Relaxed structures: amorphous SiO2/HfO2 with an oxide layer of 75% Te and 25% Mo

Each slab has the added oxide between SiO2 below and HfO2 above. Learned potentials melted, quenched and relaxed it. DFT then relaxed only its middle, for up to 12 steps.

A slab (Hf24Mo2O114Si24Te6), relaxed in r2SCAN:
170
Lattice="10.5 0 0 0 10.5 0 0 0 30" pbc="T T F"
O 7.251 0.693 5.248
O 4.544 0.043 5.332
O 0.292 7.362 5.279
O 1.915 9.595 5.403
O 9.718 9.804 5.364
O 3.735 7.748 5.473
O 5.562 2.706 5.721
O 0.119 4.393 5.696
Si 0.486 8.895 5.848
Si 5.759 1.071 5.885
Si 3.477 9.357 5.854
Si 8.717 0.44 5.98
O 9.642 1.796 5.978
O 4.323 5.068 5.978
Si 0.344 5.976 6.175
Si 3.5 6.407 6.435
Si 5.507 4.121 6.593
Si 10.071 3.192 6.69
O 6.832 5.11 6.725
O 1.92 6.02 6.653
O 9.479 6.137 7.105
O 5.866 0.78 7.481
O 8.721 3.647 7.455
O 0.529 8.757 7.482
O 3.595 9.379 7.482
O 8.28 10.356 7.451
Si 8.234 5.179 7.592
O 0.654 3.058 7.907
O 4.152 6.838 7.862
O 6.113 8.684 7.867
O 5.189 3.599 8.101
Si 6.819 10.139 8.134
Si 4.563 8.34 8.286
O 0.574 0.648 8.478
Si 0.458 9.596 8.854
O 7.786 5.762 9.022
Si 0.73 2.082 9.287
Si 5.205 3.422 9.664
O 9.632 9.134 9.733
O 6.843 10.443 9.72
O 2.253 2.497 9.856
O 4.458 8.455 9.872
O 1.664 9.261 9.926
O 5.032 1.888 10.142
O 4.006 4.362 10.244
O 6.628 3.811 10.315
Si 7.735 4.96 10.414
O 10.342 2.048 10.616
O 9.213 4.409 10.701
O 10.114 6.767 10.742
Si 6.002 0.789 10.805
Si 2.612 3.726 10.826
O 1.405 4.824 10.881
Si 9.649 8.273 11.104
Si 10.421 5.289 11.306
Si 4.502 8.806 11.427
O 7.218 5.92 11.592
Si 1.685 9.404 11.553
O 5.05 10.304 11.648
O 7.113 1.475 11.781
O 8.203 8.315 11.873
O 1.758 0.407 12.091
O 3.027 8.613 12.056
O 0.297 8.78 12.135
O 5.533 7.828 12.189
O 3.066 3.421 12.402
Si 7.041 7.302 12.357
O 10.264 5.292 12.938
Te 0.609 1.693 13.086
O 8.282 3.593 13.14
Te 4.646 4.442 13.06
O 9.349 0.969 13.267
Te 7.525 1.912 13.541
O 5.713 3.063 13.746
O 7.066 6.948 13.941
Si 9.506 4.312 14.009
O 5.171 0.631 14.407
O 3.917 5.135 14.57
O 1.246 0.704 14.66
O 10.429 3.211 14.651
O 8.761 5.257 15.112
O 1.832 8.371 15.098
Si 7.944 6.617 15.243
Te 1.78 6.53 15.394
O 8.942 7.89 15.391
Mo 5.193 0.561 16.086
Te 5.024 7.907 16.057
O 6.326 9.364 16.126
O 3.868 9.474 16.229
Hf 1.833 10.142 16.158
O 6.898 6.609 16.496
Te 8.834 9.434 16.484
O 3.632 1.396 16.631
O 6.66 1.473 16.639
O 0.404 6.443 16.663
O 3.258 6.682 16.688
O 0.132 9.324 16.93
O 0.164 1.404 17.136
O 5.137 7.933 18.026
O 8.444 8.344 18.046
O 2.19 10.437 18.285
O 8.766 2.828 18.415
O 5.262 0.225 18.483
O 5.2 2.746 18.537
O 8.733 5.707 18.538
O 8.685 0.369 18.551
O 1.778 5.34 18.602
O 5.255 5.528 18.587
Hf 0.144 6.685 18.649
Hf 6.949 6.719 18.632
O 1.794 7.862 18.598
Hf 3.49 1.546 18.783
Hf 6.898 1.635 18.759
Mo 10.252 1.723 18.751
O 1.598 2.437 18.79
Hf 3.439 6.665 18.793
Hf 1.783 9.372 19.917
Hf 5.222 4.142 20.037
Hf 8.701 4.297 20.022
O 6.922 8.259 20.035
O 10.334 8.321 20.006
Hf 5.224 9.435 20.01
Hf 8.662 9.421 19.973
Hf 1.719 4.05 20.102
O 0.066 0.387 20.225
O 7.029 3.073 20.221
O 3.615 8.242 20.168
O 3.486 3.021 20.283
O 10.356 3.058 20.269
O 3.497 0.297 20.466
O 6.952 0.329 20.451
O 3.485 5.525 20.505
O 7.005 5.595 20.454
O 10.494 5.568 20.457
O 1.737 4.443 22.122
O 5.237 4.441 22.119
O 8.734 4.444 22.122
O 1.738 9.694 22.119
O 5.235 9.69 22.12
O 8.734 9.693 22.117
O 1.737 1.72 22.314
O 5.236 1.717 22.315
O 8.735 1.719 22.314
O 1.735 6.969 22.313
O 5.236 6.966 22.314
O 8.735 6.968 22.314
Hf 3.485 0.603 22.605
Hf 6.985 0.603 22.605
Hf 10.486 0.606 22.601
Hf 3.484 5.852 22.603
Hf 6.985 5.852 22.605
Hf 10.485 5.854 22.605
Hf 1.737 3.189 23.705
Hf 5.237 3.188 23.703
Hf 8.736 3.188 23.705
Hf 1.737 8.439 23.701
Hf 5.236 8.436 23.704
Hf 8.736 8.439 23.701
O 3.486 2.039 24.132
O 6.986 2.039 24.131
O 10.486 2.04 24.129
O 3.486 4.48 24.076
O 6.983 4.479 24.077
O 10.485 4.482 24.078
O 3.485 7.288 24.128
O 6.986 7.289 24.13
O 10.486 7.291 24.129
O 3.485 9.729 24.077
O 6.986 9.73 24.076
O 10.485 9.732 24.071

A slab (Hf24Mo2O114Si24Te6), relaxed in r2SCAN:
170
Lattice="10.5 0 0 0 10.5 0 0 0 30" pbc="T T F"
O 6.674 5.241 5.179
O 9.338 4.465 5.32
O 5.724 2.921 5.424
O 8.583 6.984 5.409
O 5.652 0.36 5.553
O 3.814 4.537 5.634
O 7.84 9.416 5.647
O 0.932 2.723 5.696
O 0.122 8.522 5.651
Si 8.158 5.497 5.809
O 5.369 8.294 5.799
O 1.144 0.239 5.894
Si 5.435 4.437 5.878
O 3.397 1.702 5.987
O 3.029 6.829 6.016
Si 9.041 8.372 6.065
Si 5.002 1.686 6.169
Si 6.322 9.556 6.213
Si 0.051 3.935 6.274
Si 1.845 1.586 6.396
O 1.177 5.092 6.496
O 2.973 9.179 6.541
Si 1.333 9.261 6.498
Si 2.759 5.348 6.597
Si 4.019 7.942 6.631
O 5.596 4.886 7.44
O 8.157 5.403 7.436
O 5.412 1.902 7.715
O 9.838 3.473 7.668
O 8.956 8.503 7.687
O 6.14 9.698 7.831
O 1.737 1.59 8.016
O 4.577 7.365 8.068
O 0.969 8.95 8.054
O 3.217 5.222 8.18
Si 8.679 4.283 8.487
Si 4.744 5.787 8.493
O 9.903 0.354 8.749
Si 9.995 9.21 8.699
O 7.448 3.324 8.945
Si 6.107 2.379 9.095
Si 0.789 1.107 9.229
Si 5.746 9.965 9.373
O 4.129 9.753 9.554
O 9.445 4.984 9.74
O 6.306 0.94 9.816
O 4.99 3.174 9.974
O 5.381 5.89 9.966
O 1.73 0.164 10.152
O 0.4 2.322 10.218
O 9.899 8.552 10.154
O 6.518 8.988 10.404
Si 2.848 9.571 10.55
O 1.982 8.176 10.642
O 2.793 2.545 11.335
Si 0.477 8.16 11.321
Si 4.2 3.289 11.385
Si 4.989 5.951 11.545
Si 1.199 2.576 11.6
O 3.833 4.837 11.711
Te 9.552 5.036 11.698
O 0.114 6.609 11.747
Si 7.04 9.198 11.924
O 4.531 7.383 12.042
O 0.638 4.041 12.1
O 3.416 9.788 12.056
O 7.993 10.48 12.069
O 7.77 7.784 12.333
O 8.54 2.626 12.364
O 6.269 5.363 12.422
O 0.377 9.179 12.55
O 5.203 2.727 12.56
O 0.98 1.438 12.715
Si 4.332 8.753 12.933
O 5.818 9.425 12.988
Si 8.358 1.213 13.082
Te 6.494 3.758 13.559
O 8.756 5.552 13.944
Te 0.788 0.08 14.035
O 9.497 0.606 14.138
Mo 7.867 7.101 14.102
O 7.127 1.474 14.246
O 3.617 8.5 14.319
O 6.307 7.019 14.827
O 8.897 8.289 14.816
O 5.285 4.177 14.961
O 1.241 1.543 15.398
O 4.642 0.764 15.523
O 2.603 3.942 15.559
Te 0.848 3.379 15.669
Mo 6.279 0.965 15.87
O 3.511 6.569 16.211
Te 4.05 8.387 16.298
Hf 4.24 4.796 16.565
O 2.463 9.312 16.618
O 6.802 10.011 16.653
O 8.298 6.483 16.808
Te 9.908 7.617 16.921
O 6.498 2.305 17.044
O 9.303 9.371 17.122
O 0.777 3.346 17.535
O 5.671 5.175 17.963
O 3.473 3.899 18.255
O 0.916 7.959 18.39
O 3.822 8.084 18.411
O 1.06 0.664 18.558
O 3.545 0.83 18.555
O 8.865 0.925 18.563
Hf 7.875 9.524 18.624
O 8.428 4.202 18.691
Hf 2.158 2.377 18.799
Hf 7.446 6.086 18.765
O 9.014 7.579 18.759
Hf 2.26 9.496 18.754
Hf 7.52 2.366 18.95
O 6.512 8.028 18.992
O 6.464 0.401 19.296
Hf 4.641 4.448 19.931
O 5.857 2.785 19.973
O 0.709 5.77 20.011
Hf 10.206 0.699 20.103
Hf 4.757 0.94 20.115
Hf 9.946 4.297 20.146
Hf 4.803 7.617 20.09
O 0.692 2.629 20.165
Hf 10.442 7.59 20.198
O 6.03 5.905 20.3
O 0.938 9.454 20.416
O 3.39 2.572 20.533
O 3.515 6.075 20.521
O 3.767 9.536 20.512
O 8.791 9.578 20.475
O 8.686 2.452 20.623
O 8.699 6.001 20.591
O 4.645 0.772 22.214
O 9.897 0.781 22.219
O 4.639 4.275 22.209
O 9.89 4.289 22.215
O 4.647 7.771 22.217
O 9.899 7.795 22.226
O 2.116 0.779 22.411
O 7.366 0.779 22.415
O 2.11 4.278 22.402
O 7.362 4.285 22.409
O 2.117 7.781 22.414
O 7.368 7.783 22.421
Hf 3.226 2.529 22.691
Hf 8.476 2.534 22.695
Hf 3.23 6.028 22.692
Hf 8.48 6.034 22.705
Hf 3.232 9.529 22.698
Hf 8.484 9.534 22.709
Hf 0.643 0.782 23.803
Hf 5.892 0.777 23.802
Hf 0.642 4.282 23.799
Hf 5.888 4.278 23.797
Hf 0.648 7.783 23.809
Hf 5.893 7.776 23.805
O 1.786 2.533 24.221
O 4.591 2.529 24.168
O 7.033 2.53 24.221
O 9.842 2.541 24.169
O 1.792 6.028 24.22
O 4.595 6.021 24.171
O 7.038 6.027 24.23
O 9.849 6.038 24.179
O 1.791 9.534 24.226
O 4.596 9.525 24.175
O 7.038 9.53 24.232
O 9.848 9.541 24.19

A slab (Hf24Mo2O114Si24Te6), relaxed in r2SCAN:
170
Lattice="10.5 0 0 0 10.5 0 0 0 30" pbc="T T F"
O 9.456 5.36 5.219
O 6.75 5.894 5.241
O 4.896 7.964 5.215
O 4.37 0.25 5.516
O 0.571 7.324 5.516
O 1.628 4.806 5.602
O 2.514 9.02 5.617
O 4.18 5.397 5.673
Si 5.356 6.507 5.834
Si 4.083 9.208 5.94
O 6.089 2.103 5.982
O 3.513 2.834 5.96
Si 8.049 5.33 6.046
Si 0.357 5.767 5.955
O 0.042 10.028 5.97
Si 1.043 8.726 6.176
Si 4.574 1.642 6.334
Si 3.06 4.377 6.274
O 7.927 3.803 6.554
O 8.487 1.21 6.751
Si 7.349 2.369 6.963
Si 9.803 0.37 7.174
O 8.207 6.273 7.367
O 5.62 6.753 7.417
O 4.476 9.098 7.52
O 0.142 5.611 7.575
O 1.114 8.47 7.768
O 4.504 1.344 7.938
O 0.369 1.413 7.878
O 2.906 4.525 7.897
O 9.441 9.755 8.302
Si 4.758 7.742 8.354
O 6.78 2.412 8.499
Si 9.351 6.058 8.48
O 3.315 7.041 8.521
Si 0.017 8.71 8.926
Si 5.49 1.685 9.139
Si 2.828 5.605 9.114
O 9.624 7.438 9.284
Si 0.622 1.727 9.49
O 0.573 3.309 9.648
O 9.24 5.038 9.724
O 1.376 5.73 9.836
O 5.467 7.872 9.805
O 5.781 0.309 9.931
O 2.087 1.363 10.132
O 0.875 9.263 10.148
O 4.935 2.749 10.198
Si 0.217 4.697 10.341
O 3.808 5.172 10.327
O 10.045 1.083 10.536
O 3.344 8.716 10.957
Si 4.814 8.133 11.28
O 7.932 10.4 11.306
Si 6.37 0.124 11.435
Si 1.85 9.042 11.409
Si 9.33 0.445 11.848
Si 2.275 1.408 11.759
Si 5.052 2.585 11.8
Si 4.04 5.28 11.926
O 0.177 4.741 11.958
O 5.673 9.284 12.041
O 6.242 1.566 12.2
O 3.768 1.71 12.239
O 4.668 6.77 12.171
O 1.302 7.7 12.168
O 1.885 10.42 12.282
O 5.068 4.087 12.39
O 9.908 9.523 12.443
O 1.428 2.565 12.497
O 2.679 4.957 12.757
Si 1.282 4.117 13.013
O 9.385 1.478 13.096
Te 10.187 7.803 13.179
O 7.256 5.504 14.119
O 0.831 4.182 14.526
O 0.584 8.495 14.567
Te 10.033 0.859 14.893
O 8.328 0.233 15.221
O 4.918 1.055 15.162
Te 3.599 2.285 15.326
O 8.472 7.556 15.598
Mo 7.675 5.955 15.693
O 6.166 8.705 15.865
O 4.828 3.742 16.024
O 9.976 2.297 16.077
O 0.618 6.367 16.236
O 8.913 4.821 16.316
O 2.477 8.53 16.277
Hf 0.404 4.165 16.584
Te 3.976 5.357 16.608
O 2.65 1.496 16.725
Mo 0.869 8.076 16.651
Hf 7.91 9.404 16.742
O 10.065 9.384 16.685
Te 4.768 9.641 16.741
O 6.214 6.011 16.782
O 2.426 4.321 16.865
O 6.274 0.184 17.392
O 4.741 8.266 18.226
O 0.72 2.774 18.391
O 7.573 8.111 18.406
O 0.282 5.154 18.472
O 4.407 5.442 18.462
O 0.942 7.932 18.48
O 8.423 10.46 18.474
O 4.138 0.197 18.685
O 7.757 2.507 18.724
O 4.311 2.728 18.654
O 0.839 0.242 18.801
Hf 2.501 1.511 18.844
O 7.791 5.517 18.936
Hf 9.635 1.5 19.044
Hf 5.922 1.574 18.97
Te 9.521 6.616 18.96
Hf 6.066 6.792 18.96
Hf 7.849 9.378 20.146
Hf 7.726 3.95 20.241
Hf 0.877 4.147 20.18
Hf 4.184 4.161 20.191
Hf 0.988 9.272 20.202
Hf 4.265 9.281 20.191
O 2.471 2.889 20.33
O 9.573 8.206 20.297
O 9.584 3.024 20.436
O 2.656 8.23 20.362
O 6.17 0.265 20.5
O 5.98 2.987 20.508
O 6.07 8.19 20.453
O 2.58 0.252 20.643
O 2.522 5.362 20.632
O 5.889 5.511 20.593
O 9.686 5.614 20.626
O 9.474 0.296 20.687
O 0.798 4.367 22.291
O 4.305 4.368 22.293
O 7.799 4.364 22.295
O 0.798 9.617 22.291
O 4.308 9.617 22.292
O 7.799 9.615 22.295
O 0.798 1.641 22.484
O 4.301 1.642 22.486
O 7.798 1.64 22.492
O 0.8 6.892 22.483
O 4.303 6.892 22.487
O 7.801 6.891 22.489
Hf 2.55 0.528 22.775
Hf 6.049 0.525 22.78
Hf 9.548 0.525 22.778
Hf 2.551 5.778 22.775
Hf 6.051 5.775 22.779
Hf 9.549 5.777 22.777
Hf 0.799 3.112 23.873
Hf 4.3 3.111 23.875
Hf 7.799 3.111 23.878
Hf 0.802 8.362 23.874
Hf 4.304 8.362 23.876
Hf 7.802 8.361 23.878
O 2.549 4.404 24.245
O 9.548 4.404 24.249
O 2.551 9.654 24.244
O 2.548 1.964 24.299
O 6.047 1.961 24.305
O 9.55 1.963 24.302
O 6.049 4.402 24.252
O 2.551 7.214 24.3
O 6.051 7.211 24.305
O 9.553 7.213 24.301
O 6.05 9.652 24.254
O 9.55 9.654 24.25

A slab (Hf24Mo2O114Si24Te6), relaxed in r2SCAN:
170
Lattice="10.5 0 0 0 10.5 0 0 0 30" pbc="T T F"
O 3.771 7.743 5.128
O 9.585 5.311 5.232
O 9.933 0.17 5.406
O 9.465 2.635 5.355
O 1.26 6.575 5.405
O 5.697 9.625 5.409
O 1.648 9.165 5.506
O 7.476 1.032 5.769
Si 2.315 7.725 5.824
O 9.752 8.157 5.785
O 6.062 6.858 5.899
Si 5.131 8.196 5.915
Si 10.224 6.617 5.97
Si 9.016 1.282 6.122
O 4.958 1.707 6.105
Si 0.182 9.459 6.122
Si 6.038 0.501 6.231
Si 9.757 3.975 6.16
O 5.662 4.224 6.473
O 0.708 3.971 6.877
Si 4.71 3.021 7.043
O 3.136 3.356 7.071
Si 5.891 5.716 7.073
O 8.655 4.036 7.348
O 2.402 7.455 7.434
O 9.818 6.382 7.541
O 4.741 8.423 7.486
O 9.345 1.273 7.743
O 0.458 9.829 7.698
O 6.136 0.165 7.791
Si 1.774 3.389 7.942
O 4.539 5.926 7.965
O 7.151 5.95 8.062
Si 8.667 5.42 8.182
Si 3.788 7.325 8.241
O 1.317 1.88 8.373
Si 0.189 0.711 8.532
O 5.104 2.772 8.588
Si 5.983 0.059 9.411
O 2.089 3.988 9.422
O 9.223 5.114 9.693
O 3.533 7.851 9.746
O 4.429 10.277 9.78
O 6.904 9.329 9.958
O 10.379 0.334 10.052
Si 5.389 2.779 10.152
O 8.885 7.557 10.162
O 6.319 1.438 10.272
O 5.978 4.231 10.599
Si 9.73 6.251 10.748
Si 3.625 9.2 10.684
Si 2.429 3.188 10.827
O 0.882 6.339 10.85
O 6.261 6.851 10.758
Si 7.425 8.027 10.754
O 3.97 2.71 10.935
O 2.105 9.755 10.915
O 1.601 1.875 11.149
Si 1.01 0.398 11.204
O 3.787 5.78 11.213
Si 5.411 5.582 11.321
Si 2.195 5.814 11.742
O 1.961 4.224 11.981
O 4.273 8.946 12.126
O 9.076 6.031 12.237
O 7.748 8.338 12.321
O 0.324 0.239 12.639
O 5.778 5.415 12.934
O 2.158 6.576 13.157
Si 8.767 7.352 13.192
O 10.185 8.102 13.262
O 6.594 2.693 13.732
Te 1.536 8.302 13.843
Te 5.33 8.586 13.922
O 3.922 3.667 14.047
O 5.911 10.471 14.004
Si 0.1 0.805 14.135
O 9.06 1.346 14.231
O 1.076 2.148 14.293
Te 5.813 4.182 14.389
O 8.011 7.067 14.564
O 3.664 8.484 14.81
Mo 7.423 0.692 14.914
Mo 2.648 2.764 15.051
O 0.532 10.168 15.161
O 1.12 7.583 15.48
O 8.045 9.734 15.548
O 3.469 1.442 15.678
O 5.881 8.447 15.856
O 7.047 1.59 16.312
O 2.255 3.772 16.401
O 7.878 5.234 16.389
Hf 7.617 7.334 16.532
Hf 4.087 8.024 17.021
Hf 0.618 8.945 16.972
Te 9.075 3.988 17.062
O 3.13 6.334 17.165
O 2.557 9.253 17.248
O 9.446 7.655 17.257
O 5.934 6.632 17.495
O 10.212 0.21 17.614
O 10.305 5.168 17.784
Hf 2.579 4.893 18.369
O 7.784 9.559 18.518
O 8.107 3.582 18.613
O 3.808 3.146 18.74
Te 8.792 0.61 18.756
Te 2.583 1.469 18.763
O 1.293 3.046 18.924
O 0.708 8.259 18.959
O 4.668 8.397 18.968
Hf 9.906 6.689 19.253
O 7.855 7.117 19.364
Hf 5.777 6.62 19.477
O 4.047 5.455 19.666
O 1.326 5.61 19.764
O 3.977 0.802 19.901
O 1.426 0.571 20.002
O 9.408 10.32 20.377
O 6.321 4.995 20.52
Hf 4.584 3.677 20.625
O 9.472 5.13 20.554
Hf 7.805 8.893 20.602
Hf 7.937 3.793 20.664
Hf 0.723 3.883 20.71
Hf 0.923 9.285 20.68
Hf 4.586 9.544 20.663
O 6.41 10.271 20.749
O 6.231 2.608 21.13
O 9.64 2.651 21.131
O 6.039 7.814 21.15
O 9.76 7.911 21.102
O 2.71 8.512 21.117
O 2.664 3.089 21.187
O 0.923 3.917 22.788
O 4.428 3.916 22.782
O 7.927 3.917 22.785
O 0.928 9.168 22.799
O 4.43 9.169 22.799
O 7.931 9.171 22.8
O 0.927 1.39 22.986
O 4.427 1.389 22.985
O 7.927 1.39 22.993
O 0.929 6.642 22.986
O 4.429 6.642 22.982
O 7.928 6.645 22.987
Hf 2.677 2.506 23.269
Hf 6.177 2.505 23.27
Hf 9.677 2.508 23.274
Hf 2.679 7.759 23.279
Hf 6.178 7.76 23.279
Hf 9.679 7.76 23.28
Hf 0.927 5.171 24.372
Hf 4.427 5.169 24.367
Hf 7.926 5.169 24.371
Hf 0.927 10.424 24.381
Hf 4.427 10.423 24.382
Hf 7.928 10.422 24.385
O 2.679 3.878 24.738
O 6.176 3.875 24.739
O 9.674 3.877 24.746
O 2.677 1.073 24.803
O 6.174 1.071 24.806
O 9.678 1.072 24.807
O 2.679 6.318 24.8
O 6.175 6.316 24.8
O 9.677 6.318 24.8
O 2.677 9.13 24.753
O 6.179 9.127 24.754
O 9.68 9.129 24.756

A slab (Hf24Mo2O114Si24Te6), relaxed in r2SCAN:
170
Lattice="10.5 0 0 0 10.5 0 0 0 30" pbc="T T F"
O 0.125 0.099 5.04
O 0.422 7.996 5.098
O 2.744 9.601 5.247
O 8.546 9.056 5.344
O 8.246 1.367 5.465
Si 1.164 9.407 5.506
O 7.656 3.997 5.649
O 8.871 6.288 5.607
Si 9.131 0.048 5.747
Si 9.46 7.758 5.828
O 4.395 0.877 6.197
O 6.388 6.367 6.184
O 4.925 8.612 6.262
Si 7.702 5.45 6.383
Si 3.871 9.848 6.432
Si 7.792 2.586 6.454
O 3.899 6.18 6.904
Si 5.206 7.167 6.945
O 3.931 3.467 7.008
O 6.352 2.299 7.108
O 1.158 9.436 7.117
Si 4.771 2.083 7.24
O 9.299 10.493 7.376
O 9.624 7.905 7.463
O 8.867 2.793 7.665
Si 3.706 4.853 7.84
Si 10.282 9.322 7.924
O 7.91 5.144 7.989
O 3.472 9.816 8.02
O 2.251 5.004 8.539
O 5.641 7.363 8.51
O 4.45 1.598 8.753
Si 8.786 3.986 8.776
O 10.224 4.608 9.024
O 4.755 5.025 9.117
Si 3.771 0.236 9.338
O 0.017 9.579 9.47
Si 1.157 4.792 9.723
Si 5.534 6.314 9.746
O 8.004 3.329 9.982
O 2.499 0.706 10.23
O 4.607 9.84 10.386
O 6.866 5.829 10.538
O 1.325 3.537 10.735
O 1.059 6.082 10.706
O 4.829 7.257 10.875
Si 10.317 9.334 11.036
O 6.918 9.146 11.126
O 9.738 7.862 11.209
Si 5.333 8.74 11.305
O 7.248 1.317 11.534
Si 8.022 2.72 11.466
O 9.249 10.304 11.723
Si 2.116 0.432 11.78
O 9.143 5.496 11.811
Si 10.397 6.514 11.752
O 1.208 9.586 11.8
Si 7.527 5.39 11.95
O 9.551 2.64 11.955
Si 7.669 10.321 11.961
O 4.722 2.492 12.077
Si 0.596 3.075 12.142
O 7.248 3.84 12.332
O 1.338 1.671 12.453
O 3.31 0.161 12.815
O 5.126 8.759 12.919
Te 3.89 3.58 13.208
O 6.935 6.203 13.227
O 0.485 6.871 13.217
O 0.827 4.15 13.308
O 7.313 10.098 13.541
Si 5.929 9.466 14.127
Si 3.535 0.636 14.342
O 5.405 4.071 14.444
O 2.862 5.78 14.427
O 3.392 2.245 14.536
Te 1.101 5.788 14.673
O 5.037 0.164 14.759
Te 6.455 5.524 15.044
O 6.291 8.441 15.336
O 2.512 10.34 15.314
O 7.794 4.109 15.438
O 1.184 7.77 15.709
Te 0.849 9.576 15.827
Te 7.281 2.316 16.018
O 9.071 1.897 16.45
O 4.801 5.805 16.436
O 3.681 3.465 17.238
Mo 5.851 8.401 17.2
O 4.166 8.492 17.173
O 1.186 3.094 17.501
O 6.708 2.942 17.649
O 1.147 9.935 17.612
Mo 3.822 5.061 17.741
O 6.756 6.9 17.695
Te 9.903 3.337 17.754
O 2.275 5.993 17.758
O 6.604 9.915 17.752
O 10.117 2.019 19.135
O 5.142 5.053 19.163
O 0.121 4.686 19.422
O 0.258 8.048 19.472
O 5.472 8.247 19.456
O 2.417 1.161 19.641
O 5.346 1.155 19.56
O 7.836 1.174 19.647
O 7.789 4.682 19.638
O 2.763 8.111 19.581
Hf 1.534 9.723 19.591
Hf 6.664 2.824 19.746
O 2.725 4.567 19.664
O 7.968 8.238 19.698
Hf 1.456 6.427 19.784
Hf 6.752 6.519 19.801
Hf 1.465 2.952 19.878
Hf 6.659 9.982 19.931
O 10.481 10.134 20.846
Hf 3.987 1.161 21.043
Hf 9.406 8.21 21.045
Hf 9.284 1.285 21.068
O 5.239 3.075 21.146
Hf 4.123 4.748 21.125
Hf 9.298 4.711 21.088
Hf 4.125 8.196 21.078
O 0.01 6.386 21.288
O 5.308 6.444 21.288
O 0.059 2.953 21.38
O 5.236 9.928 21.382
O 2.753 2.914 21.544
O 7.956 2.941 21.497
O 2.72 6.425 21.488
O 8.011 6.451 21.512
O 2.72 9.886 21.46
O 8.022 9.985 21.561
O 3.877 1.194 23.185
O 9.13 1.196 23.197
O 3.878 4.701 23.19
O 9.129 4.698 23.198
O 3.877 8.194 23.187
O 9.13 8.192 23.197
O 1.351 1.194 23.383
O 6.602 1.195 23.387
O 1.348 4.698 23.378
O 6.603 4.696 23.387
O 1.347 8.192 23.383
O 6.601 8.196 23.39
Hf 2.467 2.947 23.665
Hf 7.72 2.945 23.678
Hf 2.468 6.445 23.67
Hf 7.72 6.447 23.681
Hf 2.465 9.943 23.667
Hf 7.718 9.946 23.679
Hf 5.128 1.194 24.772
Hf 10.385 1.194 24.778
Hf 5.131 4.696 24.775
Hf 10.386 4.694 24.779
Hf 5.127 8.195 24.776
Hf 10.383 8.193 24.781
O 3.835 2.946 25.139
O 3.833 6.454 25.148
O 3.834 9.947 25.14
O 1.032 2.947 25.194
O 6.276 2.945 25.199
O 9.089 2.945 25.152
O 1.032 6.44 25.201
O 6.275 6.444 25.203
O 9.087 6.451 25.158
O 1.033 9.942 25.2
O 6.276 9.946 25.203
O 9.091 9.947 25.151
